Relaxed point defects in ZrNF (P21/m)

Each is one defect in a periodic cell, named by the atoms that it adds and removes. Nearby atoms may have rearranged, and its site needn't be the most stable one. Unless it was free, the lattice is the bulk crystal's, which may come from another functional.

N in place of one F atom (F55N57Zr56, charge -2), loosely relaxed in r2SCAN:
168
Lattice="10.6537 -7.0735 4.8141 -10.6537 -7.0735 -4.8141 7.1946 -7.0735 -10.9817" pbc="T T T"
Zr -2.37 -13.262 -14.852
F 1.05 -15.042 -13.638
F 1.048 -11.481 -13.637
N -1.795 -13.263 -12.906
Zr 2.043 -15.025 -11.675
Zr 2.043 -11.501 -11.675
Zr -2.016 -11.661 -11.558
N 4.152 -18.563 -11.056
N 4.135 -15.025 -11.08
N 4.135 -11.5 -11.08
N 0.065 -15.014 -10.875
N 0.065 -11.511 -10.875
N 6.171 -20.336 -10.664
N 6.162 -16.774 -10.709
N 6.165 -13.263 -10.705
N -4.014 -11.518 -10.66
N 6.162 -9.752 -10.709
N 2.093 -16.791 -10.509
N 2.102 -13.263 -10.503
N 2.093 -9.735 -10.509
N -1.973 -9.7 -10.332
N -1.973 -13.263 -10.17
Zr 8.268 -16.763 -10.055
Zr 8.255 -13.262 -10.09
Zr 8.268 -9.763 -10.055
Zr 4.174 -16.787 -9.906
Zr 4.176 -13.263 -9.902
Zr 4.174 -9.739 -9.906
Zr 0.111 -13.263 -9.686
Zr 0.069 -9.735 -9.727
Zr -3.925 -9.736 -9.538
F 11.73 -15.009 -8.811
F 11.731 -11.516 -8.811
F 7.577 -14.984 -8.627
F 7.576 -11.542 -8.627
F 7.465 -18.033 -8.495
F 7.466 -8.496 -8.493
F 3.528 -14.996 -8.427
F 3.529 -11.53 -8.427
F 3.553 -7.93 -8.418
F 9.435 -16.58 -8.206
F -0.518 -15.034 -8.21
F 9.302 -13.263 -8.168
F -0.518 -11.492 -8.211
F 9.437 -9.948 -8.208
F -0.531 -7.952 -8.221
F 5.202 -13.263 -7.953
F -4.591 -11.488 -8.013
F 5.129 -16.771 -7.943
F 5.128 -9.753 -7.943
F 5.212 -6.189 -7.93
F 1.114 -9.722 -7.757
F 1.127 -6.189 -7.757
F 1.134 -13.263 -7.736
F -2.929 -9.735 -7.56
F -7.014 -9.73 -7.373
Zr 12.719 -15.03 -6.846
Zr 12.719 -11.496 -6.846
Zr 8.65 -15.052 -6.691
Zr 8.65 -11.473 -6.692
Zr 8.638 -7.791 -6.743
Zr 4.575 -15.033 -6.475
Zr 4.575 -11.492 -6.475
Zr 4.585 -7.953 -6.469
Zr 4.586 -4.425 -6.469
Zr 0.503 -15.033 -6.271
Zr 0.503 -11.492 -6.271
Zr 0.501 -7.96 -6.288
N 14.805 -15.036 -6.242
N 10.737 -15.025 -6.056
Zr -3.566 -11.498 -6.073
N 10.737 -11.501 -6.056
Zr -3.575 -7.962 -6.094
N 6.645 -15.027 -5.891
N 6.645 -11.498 -5.891
Zr -7.658 -7.968 -5.882
N 6.639 -7.933 -5.845
N 2.579 -15.033 -5.666
N 12.759 -13.263 -5.684
N 2.579 -11.492 -5.666
N 2.576 -7.959 -5.677
N 2.576 -4.419 -5.677
N 8.683 -13.262 -5.508
N -1.482 -11.496 -5.461
N 8.681 -9.752 -5.518
N -1.49 -7.959 -5.483
N 4.611 -16.8 -5.302
N 4.605 -13.263 -5.306
N 4.61 -9.725 -5.302
N -5.56 -7.966 -5.295
N 4.588 -6.189 -5.29
N 0.54 -13.263 -5.098
Zr 14.841 -13.263 -5.067
N 0.537 -9.723 -5.108
N 0.531 -6.189 -5.12
Zr 10.751 -13.263 -4.899
N -3.528 -9.725 -4.913
Zr 10.722 -9.718 -4.912
N -3.537 -6.189 -4.93
N -7.587 -6.189 -4.759
Zr 6.71 -13.262 -4.724
Zr 6.728 -9.715 -4.724
Zr 6.68 -6.189 -4.662
Zr 2.632 -16.806 -4.508
Zr 2.629 -13.262 -4.501
Zr 2.631 -9.719 -4.508
Zr 2.617 -6.189 -4.508
Zr -1.44 -13.263 -4.285
Zr -1.447 -9.723 -4.304
Zr -1.455 -6.189 -4.321
Zr -5.523 -9.729 -4.115
Zr -5.536 -6.189 -4.13
F 14.208 -11.521 -3.604
F 10.122 -11.5 -3.407
F 6.083 -15.036 -3.23
F 6.084 -11.489 -3.23
F 6.062 -7.963 -3.199
F 1.982 -15.036 -3.016
F 1.982 -11.489 -3.016
F 1.996 -7.951 -3.033
F 1.996 -4.426 -3.033
F 11.767 -9.731 -2.943
F 7.715 -13.262 -2.754
F -2.054 -11.494 -2.815
F -2.085 -7.957 -2.842
F -2.086 -4.422 -2.841
F 7.725 -9.716 -2.746
F 7.692 -6.189 -2.695
F 3.639 -13.262 -2.568
F 3.639 -9.721 -2.559
F 3.646 -6.188 -2.556
F -0.419 -9.713 -2.366
F -0.432 -6.189 -2.381
F -0.419 -2.666 -2.366
F -0.407 -13.263 -2.336
F -4.5 -9.729 -2.169
F -4.519 -6.188 -2.177
Zr 11.154 -11.492 -1.474
Zr 7.079 -11.489 -1.28
Zr 7.087 -7.953 -1.258
Zr 2.995 -11.483 -1.068
Zr 3.016 -7.95 -1.077
Zr 3.016 -4.428 -1.077
Zr -1.061 -7.955 -0.888
Zr -1.061 -4.423 -0.888
Zr -1.038 -11.489 -0.848
N 9.163 -11.492 -0.669
N 9.172 -7.955 -0.647
N 5.094 -11.485 -0.481
N 5.107 -7.95 -0.47
N 5.107 -4.428 -0.47
N 11.191 -9.729 -0.294
N 1.028 -7.935 -0.296
N 1.028 -4.442 -0.296
N 1.032 -11.453 -0.223
N 1.032 -0.925 -0.223
N 7.126 -9.726 -0.099
N 7.134 -6.189 -0.072
N 3.065 -9.705 0.084
N 3.065 -6.189 0.098
N 3.065 -2.672 0.083
Zr 9.207 -9.729 0.511
Zr 5.13 -9.722 0.7
Zr 5.143 -6.189 0.713
F 8.6 -7.959 2
F 6.155 -9.723 2.645
F 6.181 -6.189 2.66
Zr 9.615 -7.963 3.967
